Relaxed point defects in Ca2O3 (P2/c)

Each is one defect in a periodic cell, named by the atoms that it adds and removes. Nearby atoms may have rearranged, and its site needn't be the most stable one. Unless it was free, the lattice is the bulk crystal's, which may come from another functional.

One Ca vacancy (Ca47O72, charge -2), loosely relaxed in r2SCAN+rVV10:
119
Lattice="-0.1607 6.9123 -6.8588 -0.1607 -6.9123 -6.8588 -16.3324 0 0.0148" pbc="T T T"
O -11.22 0.001 -13.644
O -14.276 -1.404 -12.124
Ca -10.742 -1.656 -12.004
Ca -16.596 1.438 -11.993
Ca -10.741 1.679 -12
O -2.621 -1.423 -11.856
O -13.011 -2.039 -11.64
O -13.021 1.431 -11.62
O -0.888 -0.295 -10.509
O -0.895 3.151 -10.509
Ca -3.377 -3.172 -10.393
Ca -8.412 -0.003 -10.372
O -6.017 0.01 -10.353
Ca -3.283 0.289 -10.399
Ca -8.409 -3.455 -10.279
O -10.876 -3.474 -10.216
Ca -13.501 -0.285 -10.182
O -10.811 -0.005 -10.224
Ca -13.421 3.19 -10.166
O -10.877 3.444 -10.222
O -15.919 -3.156 -10.056
O -15.913 0.297 -10.052
O -3.801 -1.399 -8.924
O -3.79 2.01 -8.899
O -14.203 -2.05 -8.704
O -14.186 1.411 -8.694
O -14.231 4.839 -8.716
Ca -16.53 -4.893 -8.565
O -8.37 -1.712 -8.551
Ca -6.053 -1.749 -8.632
Ca -0.206 -1.438 -8.574
O -8.367 1.708 -8.555
Ca -6.049 1.731 -8.63
Ca -16.515 2.029 -8.568
Ca -10.656 -5.244 -8.456
Ca -10.689 -1.758 -8.533
Ca -10.683 1.733 -8.522
O -2.54 4.843 -8.453
Ca -10.66 5.228 -8.469
O -2.546 -2.044 -8.439
O -2.515 1.396 -8.429
O -12.939 -4.849 -8.212
O -12.941 -1.42 -8.217
O -12.933 2.045 -8.193
O -12.962 5.472 -8.241
O -0.816 -6.609 -7.078
O -0.822 -3.155 -7.087
O -0.814 0.303 -7.082
O -0.81 3.748 -7.075
Ca -3.229 -3.758 -6.963
Ca -3.256 -0.282 -6.964
Ca -3.214 3.171 -6.962
Ca -3.28 6.625 -6.961
Ca -8.329 -3.541 -6.856
O -5.928 -3.472 -6.912
O -5.905 -0.009 -6.916
Ca -8.327 3.535 -6.855
O -5.928 3.456 -6.916
O -10.726 -3.452 -6.784
O -10.751 0.008 -6.792
Ca -8.328 0.002 -6.85
O -10.727 3.476 -6.787
Ca -13.375 -6.624 -6.743
Ca -13.443 -3.17 -6.742
Ca -13.399 0.283 -6.741
Ca -13.429 3.759 -6.741
O -15.846 -3.747 -6.629
O -15.842 -0.303 -6.623
O -15.835 3.156 -6.617
O -15.84 6.611 -6.627
O -3.695 -5.471 -5.464
O -3.723 -2.043 -5.511
O -3.715 1.42 -5.488
O -3.716 4.851 -5.491
O -14.116 -4.842 -5.251
O -14.141 -1.396 -5.275
O -14.109 2.045 -5.266
Ca -5.996 -5.233 -5.24
O -8.289 -1.715 -5.155
Ca -5.972 -1.726 -5.178
O -8.286 1.717 -5.151
Ca -5.967 1.756 -5.174
Ca -5.999 5.249 -5.244
Ca -0.141 -2.027 -5.136
Ca -10.607 -1.724 -5.07
Ca -16.45 1.439 -5.13
Ca -10.603 1.747 -5.075
Ca -0.125 4.894 -5.14
O -8.285 -5.059 -5.017
O -2.425 -4.839 -4.988
O -2.47 -1.41 -5.01
O -2.453 2.05 -5.001
O -8.286 5.063 -5.025
O -12.866 -2.009 -4.805
O -12.854 1.4 -4.781
O -0.743 -0.296 -3.653
O -0.738 3.158 -3.649
O -5.779 -3.448 -3.488
Ca -3.234 -3.189 -3.539
O -5.844 0.01 -3.476
Ca -3.156 0.286 -3.523
O -5.781 3.473 -3.491
Ca -8.248 -3.451 -3.417
Ca -13.374 -0.288 -3.306
O -10.638 -0.005 -3.346
Ca -8.245 -0.003 -3.34
Ca -13.277 3.174 -3.311
O -15.761 -3.15 -3.195
O -15.768 0.297 -3.195
O -3.635 -1.431 -2.085
O -3.645 2.041 -2.065
O -8.21 -1.843 -1.82
O -14.034 1.424 -1.848
O -8.209 1.843 -1.826
Ca -5.914 -1.684 -1.709
Ca -0.06 -1.437 -1.711
Ca -5.914 1.662 -1.695
O -2.381 1.406 -1.58
O -5.436 -0.004 -0.065

One Ca vacancy (Ca47O72, charge -1, atomic moments summing to 0.9 μB), relaxed in r2SCAN+rVV10:
119
Lattice="-0.1607 6.9123 -6.8588 -0.1607 -6.9123 -6.8588 -16.3324 0 0.0148" pbc="T T T"
O -11.211 0.003 -13.645
O -14.277 -1.406 -12.128
Ca -10.758 -1.66 -12
Ca -16.594 1.44 -11.992
Ca -10.754 1.686 -11.999
O -2.622 -1.423 -11.859
O -13.013 -2.042 -11.644
O -13.019 1.428 -11.624
O -0.887 -0.295 -10.511
O -0.894 3.152 -10.507
Ca -3.346 -3.172 -10.387
Ca -8.412 -0.003 -10.355
O -6.032 0.008 -10.359
Ca -3.264 0.29 -10.391
Ca -8.408 -3.452 -10.28
O -10.853 -3.474 -10.22
Ca -13.52 -0.286 -10.184
O -10.797 -0.004 -10.233
Ca -13.446 3.188 -10.17
O -10.856 3.443 -10.223
O -15.919 -3.157 -10.056
O -15.914 0.297 -10.052
O -3.8 -1.399 -8.921
O -3.789 2.015 -8.898
O -8.368 -5.062 -8.684
O -14.205 -2.046 -8.705
O -14.187 1.416 -8.697
O -14.235 4.842 -8.715
O -8.372 5.061 -8.68
Ca -16.531 -4.894 -8.563
O -8.369 -1.713 -8.554
Ca -6.045 -1.745 -8.628
Ca -0.205 -1.438 -8.574
O -8.365 1.712 -8.558
Ca -6.04 1.724 -8.628
Ca -16.516 2.026 -8.566
Ca -10.671 -5.239 -8.46
Ca -10.696 -1.753 -8.534
Ca -10.688 1.725 -8.52
Ca -10.677 5.227 -8.471
O -2.544 -2.04 -8.438
O -2.515 1.4 -8.428
O -2.543 4.851 -8.449
O -12.939 -4.848 -8.22
O -12.941 -1.418 -8.221
O -12.932 2.047 -8.199
O -12.962 5.468 -8.25
O -0.815 -6.611 -7.076
O -0.819 -3.155 -7.087
O -0.814 0.302 -7.08
O -0.811 3.749 -7.076
Ca -3.207 -3.754 -6.959
Ca -3.237 -0.282 -6.959
Ca -3.196 3.169 -6.957
Ca -3.27 6.629 -6.956
Ca -8.327 -3.52 -6.855
O -5.941 -3.475 -6.911
O -5.918 -0.008 -6.914
Ca -8.328 3.515 -6.853
O -5.943 3.458 -6.916
O -10.712 -3.453 -6.786
O -10.737 0.004 -6.794
Ca -8.327 0.004 -6.849
O -10.714 3.479 -6.791
Ca -13.386 -6.628 -6.748
Ca -13.46 -3.168 -6.747
Ca -13.418 0.283 -6.745
Ca -13.449 3.755 -6.746
O -15.845 -3.748 -6.629
O -15.842 -0.301 -6.624
O -15.837 3.156 -6.617
O -15.841 6.612 -6.629
O -3.694 -5.468 -5.455
O -3.724 -2.046 -5.505
O -3.714 1.419 -5.484
O -3.717 4.849 -5.484
O -14.113 -4.85 -5.256
O -14.141 -1.4 -5.276
O -14.113 2.041 -5.266
Ca -5.979 -5.226 -5.237
O -8.29 -1.715 -5.15
Ca -5.967 -1.721 -5.18
Ca -5.96 1.75 -5.176
Ca -5.984 5.242 -5.24
Ca -0.14 -2.025 -5.138
Ca -10.615 -1.719 -5.071
Ca -16.451 1.439 -5.13
Ca -10.611 1.743 -5.081
O -8.286 1.718 -5.145
Ca -0.126 4.895 -5.142
O -8.284 -5.058 -5.02
O -2.422 -4.842 -4.99
O -2.469 -1.415 -5.007
O -2.451 2.047 -5
O -8.287 5.061 -5.026
O -12.867 -2.014 -4.806
O -12.856 1.4 -4.783
O -0.743 -0.296 -3.653
O -0.737 3.158 -3.648
O -5.799 -3.444 -3.484
Ca -3.21 -3.187 -3.534
O -5.858 0.008 -3.469
Ca -3.137 0.287 -3.52
O -5.804 3.47 -3.487
Ca -8.248 -3.454 -3.421
Ca -8.245 -0.002 -3.354
Ca -13.393 -0.289 -3.313
O -10.624 -0.003 -3.343
Ca -13.31 3.174 -3.318
O -15.762 -3.151 -3.197
O -15.769 0.296 -3.194
O -3.637 -1.427 -2.081
O -3.643 2.044 -2.061
O -14.034 1.424 -1.846
Ca -5.901 -1.687 -1.708
Ca -0.063 -1.439 -1.713
Ca -5.898 1.663 -1.699
O -2.38 1.407 -1.577
O -5.445 -0.005 -0.06

One O vacancy (Ca48O71, charge +2), relaxed in r2SCAN+rVV10:
119
Lattice="-0.1607 6.9123 -6.8588 -0.1607 -6.9123 -6.8588 -16.3324 0 0.0148" pbc="T T T"
O -10.839 0.006 -13.654
O -14.268 -1.42 -12.123
Ca -10.802 1.595 -12.106
Ca -0.33 1.437 -12.012
Ca -10.773 -1.745 -11.925
O -2.595 -1.41 -11.861
O -13.007 -2.056 -11.651
O -13.024 1.49 -11.631
O -0.874 -0.29 -10.494
O -0.986 3.124 -10.508
Ca -3.257 -3.17 -10.378
Ca -3.27 0.278 -10.38
Ca -8.394 0.006 -10.289
O -6.043 0.017 -10.335
O -10.776 -3.466 -10.237
Ca -13.523 -0.276 -10.185
O -10.812 0.053 -10.239
Ca -13.904 3.156 -10.202
O -15.904 -3.161 -10.052
O -15.902 0.324 -10.052
O -3.785 -1.418 -8.906
O -3.783 2.033 -8.903
O -14.155 -2.028 -8.683
O -14.21 1.416 -8.69
O -14.228 4.9 -8.682
Ca -10.698 -5.166 -8.56
Ca -0.205 -4.897 -8.578
Ca -10.691 -1.773 -8.57
Ca -6.013 -1.751 -8.617
O -8.377 -1.716 -8.561
Ca -16.515 -1.451 -8.562
Ca -5.999 1.699 -8.599
O -8.409 1.766 -8.611
Ca -0.274 1.993 -8.55
O -2.516 -2.039 -8.434
O -2.539 1.393 -8.41
Ca -10.709 1.569 -8.391
O -2.535 4.864 -8.436
Ca -10.696 5.34 -8.37
O -12.923 2.078 -8.315
O -12.933 -4.9 -8.233
O -12.906 -1.377 -8.19
O -12.936 5.477 -8.231
O -0.823 -6.605 -7.079
O -0.806 -3.166 -7.08
O -0.816 3.755 -7.07
Ca -3.184 -3.745 -6.959
O -0.785 0.254 -7.045
Ca -3.185 6.624 -6.952
Ca -8.269 -6.905 -6.853
Ca -8.316 -3.454 -6.854
O -5.968 -3.468 -6.898
Ca -3.182 -0.297 -6.943
Ca -8.27 0.007 -6.861
O -5.955 -0.008 -6.911
Ca -3.2 3.176 -6.944
O -5.952 3.447 -6.916
O -10.723 3.472 -6.874
Ca -8.311 3.457 -6.864
Ca -13.556 -6.633 -6.766
O -10.731 -3.444 -6.753
O -10.684 0.022 -6.808
Ca -13.471 3.731 -6.766
Ca -13.402 -3.187 -6.749
Ca -13.549 0.286 -6.748
O -15.827 -3.748 -6.62
O -15.808 -0.326 -6.594
O -15.839 3.15 -6.637
O -15.859 6.62 -6.615
O -3.719 -5.515 -5.494
O -3.712 -2.052 -5.494
O -3.708 1.408 -5.481
O -3.702 4.879 -5.473
O -14.145 -4.881 -5.311
Ca -10.623 -1.551 -5.251
O -14.118 2.041 -5.284
Ca -5.927 -5.19 -5.2
Ca -5.925 -1.695 -5.204
O -14.009 -1.528 -5.177
O -8.3 1.724 -5.152
Ca -5.934 1.745 -5.175
O -8.296 5.196 -5.152
Ca -5.933 5.195 -5.179
O -8.334 -5.138 -5.099
Ca -0.161 -2.024 -5.146
O -8.327 -1.763 -5.102
Ca -0.131 1.448 -5.133
Ca -10.619 1.783 -5.085
Ca -0.12 4.891 -5.141
O -2.471 -4.873 -5.009
O -2.46 -1.423 -4.995
O -2.447 2.043 -5.009
O -12.854 1.405 -4.812
O -12.741 -2.171 -4.689
O -0.73 -0.292 -3.653
O -0.72 3.165 -3.642
O -5.804 -3.445 -3.485
Ca -3.156 -3.174 -3.522
O -5.887 -0.002 -3.479
Ca -3.099 0.288 -3.521
O -5.871 3.467 -3.483
Ca -8.014 -3.451 -3.429
O -10.653 -0.06 -3.372
Ca -8.235 0.002 -3.429
Ca -8.214 3.458 -3.429
Ca -13.34 -0.291 -3.318
Ca -13.432 3.163 -3.331
O -15.897 -3.16 -3.166
O -15.744 0.289 -3.211
O -3.629 -1.405 -2.053
O -3.626 2.043 -2.057
O -14.043 1.401 -1.856
Ca -5.855 1.727 -1.764
O -8.246 -1.762 -1.747
Ca -5.842 -1.721 -1.737
Ca -0.073 -1.416 -1.704
O -8.219 1.719 -1.704
O -2.365 1.413 -1.578
O -5.797 -0.005 -0.053

One O vacancy (Ca48O71, charge -2), loosely relaxed in r2SCAN+rVV10:
119
Lattice="-0.1607 6.9123 -6.8588 -0.1607 -6.9123 -6.8588 -16.3324 0 0.0148" pbc="T T T"
O -10.819 -0.001 -13.68
O -14.315 -1.42 -12.114
Ca -10.81 -1.68 -11.961
Ca -0.438 1.424 -12.008
O -2.603 -1.372 -11.913
Ca -10.82 1.714 -11.942
O -13.041 -2.043 -11.668
O -12.895 1.371 -11.562
O -0.927 -0.315 -10.486
O -0.95 3.173 -10.514
O -6.152 0.096 -10.419
Ca -3.381 0.272 -10.385
Ca -13.616 3.174 -10.426
Ca -8.437 0.016 -10.296
O -10.834 -3.467 -10.238
Ca -3.185 -3.015 -10.247
Ca -13.464 -0.207 -10.202
O -10.726 -0.057 -10.181
O -10.802 3.497 -10.227
O -15.921 -3.149 -10.064
O -15.948 0.333 -10.098
O -3.982 -1.303 -9.043
O -3.794 2.047 -8.891
O -14.163 -2.058 -8.709
Ca -6.054 -1.703 -8.658
O -14.26 1.402 -8.674
O -14.167 4.868 -8.728
O -8.414 -1.726 -8.568
Ca -16.396 -1.393 -8.565
Ca -10.754 1.738 -8.557
Ca -6.057 1.709 -8.627
O -8.402 1.758 -8.579
Ca -0.2 2.044 -8.592
Ca -10.731 -5.202 -8.514
Ca -0.215 -4.797 -8.487
Ca -10.711 -1.728 -8.549
O -2.574 4.881 -8.456
Ca -10.744 5.182 -8.508
O -2.509 1.432 -8.45
O -12.957 -4.932 -8.282
O -12.926 -1.382 -8.25
O -12.979 2.016 -8.246
O -2.139 -2.268 -8.136
O -12.989 5.582 -8.128
O -1.144 -3.018 -7.262
O -0.869 -6.596 -7.121
Ca -3.185 -0.393 -7.126
O -0.832 3.78 -7.098
Ca -3.422 -3.726 -6.983
O -0.669 0.259 -7.046
Ca -3.252 6.638 -6.987
Ca -8.34 -6.897 -6.865
O -5.971 -3.46 -6.925
Ca -8.381 -3.432 -6.861
Ca -8.399 0.013 -6.865
O -6.056 0.019 -6.907
Ca -3.204 3.173 -6.935
Ca -8.349 3.462 -6.869
O -5.964 3.465 -6.932
O -10.78 -3.429 -6.81
Ca -13.279 -3.173 -6.778
O -10.778 0.043 -6.802
O -10.741 3.481 -6.801
Ca -13.468 3.746 -6.794
Ca -13.368 0.212 -6.677
Ca -13.551 -6.491 -6.604
O -15.864 3.178 -6.634
O -15.913 6.623 -6.628
O -15.571 -3.818 -6.457
O -15.716 -0.362 -6.532
O -14.574 -4.591 -5.603
O -3.698 1.356 -5.573
O -3.777 -5.513 -5.513
O -3.779 -2.003 -5.492
O -3.717 4.889 -5.472
Ca -0.246 -2.09 -5.256
O -14.132 2.056 -5.298
Ca -6.006 -5.158 -5.199
O -8.305 -5.148 -5.162
O -8.355 -1.715 -5.154
Ca -6.008 -1.679 -5.212
Ca -5.959 1.748 -5.209
O -8.307 5.187 -5.17
Ca -5.965 5.2 -5.172
Ca -10.799 -1.715 -5.074
Ca -16.446 1.447 -5.118
O -8.328 1.737 -5.15
Ca -10.653 1.766 -5.11
Ca -0.123 4.903 -5.146
O -2.545 -4.826 -5.038
O -13.149 -1.738 -5.027
O -2.498 -1.425 -5.019
O -2.493 2.066 -5.018
O -12.887 1.434 -4.77
O -0.741 -0.312 -3.699
O -0.73 3.165 -3.658
Ca -3.114 0.318 -3.58
O -5.869 -3.424 -3.494
Ca -3.205 -3.158 -3.536
Ca -8.311 -0.004 -3.452
O -5.931 0.021 -3.506
O -5.972 3.45 -3.511
Ca -8.293 -3.431 -3.447
O -10.704 -0.003 -3.361
Ca -8.292 3.474 -3.442
Ca -13.303 -0.284 -3.275
Ca -13.391 3.18 -3.335
O -15.811 -3.126 -3.236
O -15.784 0.308 -3.209
O -3.661 -1.378 -2.097
O -3.683 2.066 -2.125
O -14.107 1.432 -1.855
Ca -5.902 -1.724 -1.776
Ca -0.044 -1.414 -1.751
Ca -5.92 1.732 -1.798
O -8.233 -1.719 -1.723
O -8.246 1.734 -1.73
O -2.43 1.441 -1.603
O -5.79 -0.005 -0.083

One O vacancy (Ca48O71, charge -4), loosely relaxed in r2SCAN+rVV10:
119
Lattice="-0.1607 6.9123 -6.8588 -0.1607 -6.9123 -6.8588 -16.3324 0 0.0148" pbc="T T T"
O -10.72 0.081 -13.588
O -14.322 -1.368 -12.116
Ca -10.848 -1.691 -11.997
Ca -16.507 1.398 -12.009
O -2.644 -1.429 -11.901
O -13.024 1.421 -11.678
O -13.108 -2.098 -11.614
O -1.167 3.025 -10.696
O -0.877 -0.316 -10.527
Ca -3.23 0.43 -10.527
Ca -3.328 -3.14 -10.388
O -10.744 -3.424 -10.267
Ca -8.42 -3.43 -10.296
Ca -8.452 0.015 -10.298
O -6.122 -0.002 -10.327
Ca -13.367 3.295 -10.264
Ca -13.542 -0.269 -10.201
O -10.849 0.009 -10.224
O -10.883 3.464 -10.229
O -16.003 -3.138 -10.069
O -15.925 0.308 -10.044
O -3.752 -1.336 -8.966
O -3.776 2.069 -8.955
O -14.617 4.657 -8.985
O -3.844 -4.831 -8.906
O -14.232 -2.019 -8.71
O -14.215 1.409 -8.689
Ca -0.209 2.121 -8.668
Ca -0.35 -4.826 -8.575
Ca -10.748 -1.751 -8.56
O -8.415 -1.699 -8.591
Ca -6.024 -1.72 -8.588
Ca -6.044 1.704 -8.641
O -8.414 1.757 -8.595
Ca -10.748 -5.18 -8.507
O -2.532 -2.067 -8.476
Ca -16.512 -1.41 -8.547
Ca -10.747 1.744 -8.513
O -2.611 4.889 -8.469
Ca -10.715 5.22 -8.458
O -2.544 1.395 -8.419
O -12.815 -4.772 -8.157
O -12.974 -1.376 -8.246
O -12.967 2.061 -8.206
O -12.768 5.609 -8.038
O -0.875 -6.567 -7.066
O -0.66 0.286 -7.064
O -0.85 3.802 -7.136
O -6.179 -3.501 -7.003
O -0.793 -3.105 -7.041
Ca -3.204 3.161 -7.011
Ca -3.349 6.659 -6.952
Ca -8.329 -6.889 -6.867
Ca -13.532 -6.516 -6.92
Ca -8.414 -3.425 -6.861
Ca -8.399 0.014 -6.874
O -6.085 0.033 -6.937
O -5.969 3.446 -6.933
Ca -8.341 3.47 -6.865
Ca -13.601 3.885 -6.886
Ca -3.16 -3.841 -6.797
Ca -13.353 -3.19 -6.803
Ca -3.049 -0.448 -6.842
O -10.782 0.053 -6.819
O -10.653 3.454 -6.795
O -15.811 -3.74 -6.654
O -10.714 -3.337 -6.732
Ca -13.396 0.239 -6.655
O -15.902 6.604 -6.673
O -15.932 3.142 -6.612
O -15.743 -0.386 -6.524
O -3.935 -2.142 -5.679
O -3.897 -5.6 -5.587
O -3.752 1.392 -5.576
O -3.74 4.836 -5.517
Ca -5.999 -1.738 -5.271
O -14.116 2.059 -5.315
Ca -5.96 -5.15 -5.223
O -14.115 -4.81 -5.241
O -8.313 1.742 -5.151
Ca -5.99 1.745 -5.23
Ca -0.163 4.888 -5.187
Ca -5.965 5.239 -5.196
Ca -10.637 -5.164 -5.131
O -8.329 -5.158 -5.124
Ca -10.796 -1.673 -5.094
O -8.385 -1.689 -5.148
Ca -16.432 1.37 -5.051
Ca -10.664 1.794 -5.091
O -8.297 5.192 -5.149
Ca -16.303 -2.12 -5.008
O -13.176 -1.747 -5.019
O -2.512 2.04 -5.04
O -2.02 -4.613 -4.696
O -2.071 -1.182 -4.723
O -12.898 1.403 -4.743
O -1.084 -0.424 -3.865
Ca -3.274 -3.044 -3.687
O -0.8 3.162 -3.692
Ca -3.328 0.308 -3.564
Ca -8.313 -3.422 -3.461
O -5.95 -3.439 -3.473
O -5.881 0.038 -3.521
O -5.853 3.486 -3.514
O -10.648 0.011 -3.39
Ca -8.293 0.006 -3.449
Ca -13.209 -0.371 -3.164
Ca -13.468 3.048 -3.208
O -15.52 0.439 -3.065
O -15.452 -2.99 -3.002
O -14.525 1.17 -2.191
O -3.713 -1.396 -2.072
Ca -5.926 -1.747 -1.787
Ca -0.2 -1.297 -1.826
O -8.227 1.739 -1.756
Ca -5.92 1.738 -1.751
O -8.218 -1.728 -1.74
O -2.432 1.383 -1.641
O -5.884 -0.08 -0.14

One O vacancy (Ca48O71, charge -1, atomic moments summing to 0.9 μB), loosely relaxed in r2SCAN+rVV10:
119
Lattice="-0.1607 6.9123 -6.8588 -0.1607 -6.9123 -6.8588 -16.3324 0 0.0148" pbc="T T T"
O -10.825 0.013 -13.676
O -14.322 -1.408 -12.119
Ca -10.812 -1.684 -11.979
Ca -0.471 1.408 -12.009
Ca -10.806 1.74 -11.96
O -2.601 -1.377 -11.906
O -13.048 -2.027 -11.667
O -12.925 1.406 -11.608
O -0.926 -0.32 -10.484
O -0.939 3.171 -10.525
O -6.113 0.054 -10.382
Ca -3.355 0.266 -10.378
Ca -13.598 3.225 -10.386
Ca -3.189 -3.063 -10.287
Ca -8.429 0.02 -10.296
O -10.837 -3.452 -10.238
Ca -13.502 -0.209 -10.205
O -10.759 -0.015 -10.22
O -10.819 3.498 -10.228
O -15.929 -3.148 -10.057
O -15.952 0.334 -10.1
O -3.952 -1.341 -9.001
O -3.788 2.033 -8.893
O -14.162 -2.051 -8.714
O -14.262 1.41 -8.687
O -14.181 4.881 -8.72
Ca -10.718 -1.72 -8.551
O -8.42 -1.716 -8.578
Ca -6.07 -1.725 -8.636
Ca -16.382 -1.386 -8.566
Ca -6.049 1.712 -8.615
O -8.398 1.757 -8.585
Ca -0.202 2.049 -8.59
Ca -10.739 -5.203 -8.524
Ca -0.232 -4.807 -8.51
Ca -10.753 1.756 -8.549
O -2.574 4.877 -8.455
Ca -10.744 5.194 -8.512
O -2.503 1.422 -8.448
O -12.971 -4.924 -8.27
O -12.93 -1.372 -8.255
O -12.984 2.031 -8.264
O -2.108 -2.302 -8.175
O -12.988 5.582 -8.137
O -1.165 -3.013 -7.219
O -0.878 -6.589 -7.126
Ca -3.142 -0.382 -7.085
O -0.834 3.777 -7.097
Ca -3.444 -3.742 -6.984
O -0.672 0.252 -7.049
Ca -3.264 6.628 -6.987
O -5.962 -3.466 -6.917
Ca -8.377 -3.428 -6.861
Ca -8.398 0.017 -6.862
O -6.052 0.011 -6.909
Ca -3.209 3.171 -6.941
Ca -8.354 3.467 -6.869
O -5.961 3.458 -6.927
O -10.786 -3.423 -6.814
Ca -13.254 -3.161 -6.772
O -10.781 0.045 -6.807
O -10.745 3.487 -6.807
Ca -13.47 3.749 -6.791
Ca -13.366 0.225 -6.681
Ca -13.579 -6.513 -6.649
O -15.864 3.177 -6.637
O -15.925 6.633 -6.626
O -15.529 -3.831 -6.487
O -15.714 -0.364 -6.538
O -3.695 1.351 -5.57
O -3.78 -5.527 -5.503
O -14.607 -4.578 -5.542
O -3.764 -2.01 -5.497
O -3.712 4.88 -5.465
O -14.131 2.059 -5.299
O -8.305 -5.157 -5.153
Ca -6.005 -5.164 -5.193
Ca -0.216 -2.079 -5.231
O -8.359 -1.715 -5.155
Ca -6.004 -1.678 -5.205
O -8.321 1.743 -5.152
Ca -5.951 1.739 -5.202
Ca -0.125 4.896 -5.152
O -8.306 5.193 -5.161
Ca -5.961 5.186 -5.183
Ca -10.803 -1.706 -5.076
Ca -16.439 1.445 -5.125
Ca -10.65 1.778 -5.113
O -2.553 -4.837 -5.029
O -13.17 -1.732 -5.026
O -2.488 -1.427 -5.013
O -2.486 2.056 -5.022
O -12.883 1.441 -4.774
O -0.741 -0.31 -3.7
O -0.726 3.157 -3.669
Ca -3.115 0.308 -3.575
O -5.866 -3.435 -3.495
Ca -3.199 -3.162 -3.533
Ca -8.306 -0.002 -3.454
O -5.924 0.016 -3.5
O -5.959 3.45 -3.509
Ca -8.286 -3.426 -3.446
O -10.703 0.003 -3.37
Ca -8.29 3.469 -3.442
Ca -13.308 -0.272 -3.281
Ca -13.387 3.183 -3.336
O -15.812 -3.12 -3.225
O -15.784 0.308 -3.21
O -3.661 -1.385 -2.096
O -3.687 2.059 -2.129
O -14.114 1.433 -1.857
Ca -5.9 -1.731 -1.777
Ca -5.925 1.727 -1.799
O -8.232 -1.719 -1.724
Ca -0.058 -1.411 -1.745
O -8.249 1.735 -1.726
O -2.435 1.44 -1.597
O -5.783 -0.008 -0.077
Ca -8.174 0.009 -0.009

One interstitial Ca atom (Ca49O72, charge +2), relaxed in r2SCAN+rVV10:
121
Lattice="-0.1607 6.9123 -6.8588 -0.1607 -6.9123 -6.8588 -16.3324 0 0.0148" pbc="T T T"
O -10.929 -0.005 -13.682
O -14.343 -1.282 -12.145
Ca -10.8 -1.745 -11.954
Ca -10.719 1.748 -11.971
Ca -6.086 1.691 -12.004
O -2.644 -1.351 -11.858
Ca -15.921 1.296 -11.807
O -13.08 -1.962 -11.716
O -12.875 1.312 -11.55
O -3.668 1.786 -11.494
O -1.096 2.891 -10.736
Ca -3.27 -3.22 -10.463
O -0.764 -0.219 -10.516
O -6.07 -0.014 -10.354
Ca -8.441 -0.002 -10.31
O -10.846 -3.461 -10.243
O -10.824 -0.026 -10.212
O -10.812 3.428 -10.232
O -15.892 -3.138 -10.082
Ca -13.383 -0.31 -10.099
Ca -3.154 0.107 -10.138
Ca -13.251 3.201 -10.144
O -15.819 0.268 -9.875
O -3.889 -1.543 -8.771
O -3.752 1.943 -8.83
O -14.305 4.797 -8.776
O -14.155 -2.072 -8.679
Ca -6.16 -1.664 -8.701
O -14.154 1.483 -8.71
Ca -16.426 -4.891 -8.612
O -2.486 -1.993 -8.552
O -8.41 -1.727 -8.59
Ca -16.448 -1.436 -8.553
O -8.353 1.717 -8.581
Ca -6.022 1.7 -8.607
O -8.399 5.167 -8.576
Ca -10.696 -1.74 -8.524
Ca -10.677 1.704 -8.496
Ca -0.21 2.01 -8.528
Ca -10.717 5.148 -8.527
O -2.581 4.882 -8.446
O -2.489 1.366 -8.307
O -13.007 5.375 -8.313
O -12.906 -4.878 -8.249
O -12.923 -1.399 -8.175
O -12.898 2.067 -8.157
Ca -3.949 -3.41 -7.402
O -0.688 -3.091 -7.109
O -0.851 3.785 -7.088
O -6.072 -3.411 -6.982
O -0.788 0.249 -7.032
Ca -3.422 6.586 -6.996
O -0.848 -6.48 -6.917
Ca -8.363 -3.467 -6.873
Ca -3.162 -0.302 -6.858
Ca -8.33 0.005 -6.853
O -5.925 -0.034 -6.908
Ca -3.24 3.162 -6.938
Ca -8.331 3.436 -6.862
O -5.902 3.433 -6.916
Ca -8.341 6.893 -6.861
Ca -13.157 -6.676 -6.776
O -10.762 -3.45 -6.796
Ca -13.283 -3.15 -6.768
O -10.71 0.005 -6.795
O -10.693 3.468 -6.794
Ca -13.549 3.749 -6.751
Ca -13.419 0.304 -6.731
O -15.866 6.665 -6.656
O -15.777 -0.278 -6.618
O -15.887 3.186 -6.615
O -15.844 -3.838 -6.532
O -3.833 -5.235 -6.057
Ca -1.756 -4.609 -5.961
O -3.594 -2.236 -5.549
O -3.717 4.872 -5.471
O -3.698 1.407 -5.433
O -13.777 -4.809 -5.326
O -14.103 -1.427 -5.269
O -14.127 2.057 -5.251
O -8.264 -5.194 -5.151
O -8.285 -1.74 -5.153
Ca -5.963 -1.702 -5.185
Ca -5.952 1.72 -5.195
Ca -0.152 4.917 -5.154
O -8.308 5.171 -5.153
Ca -5.982 5.164 -5.188
Ca -16.385 -1.955 -5.123
Ca -10.611 -1.696 -5.098
Ca -16.415 1.449 -5.124
Ca -10.632 1.739 -5.118
O -8.291 1.723 -5.143
O -2.447 -1.499 -4.96
O -2.404 2.023 -5.031
O -12.826 -2.002 -4.787
O -12.864 1.425 -4.789
O -0.711 3.168 -3.654
O -0.727 -0.301 -3.643
O -5.843 -3.428 -3.469
O -5.902 -0.023 -3.507
Ca -3.026 0.269 -3.514
O -5.859 3.445 -3.475
Ca -8.241 -3.461 -3.432
O -15.986 -3.386 -3.37
Ca -3.363 -3.187 -3.443
O -10.663 -0.015 -3.367
Ca -8.283 -0.028 -3.449
Ca -8.27 3.445 -3.448
Ca -13.353 -0.276 -3.331
Ca -13.29 3.189 -3.338
O -15.752 0.276 -3.189
O -3.649 1.969 -2.154
O -3.678 -1.39 -2.085
Ca -5.928 -1.757 -1.764
O -14.007 1.392 -1.826
Ca -5.946 1.631 -1.834
Ca -0.079 -1.435 -1.71
Ca -10.533 1.715 -1.706
O -8.229 1.703 -1.735
O -2.363 1.501 -1.522
O -5.799 -0.072 -0.087
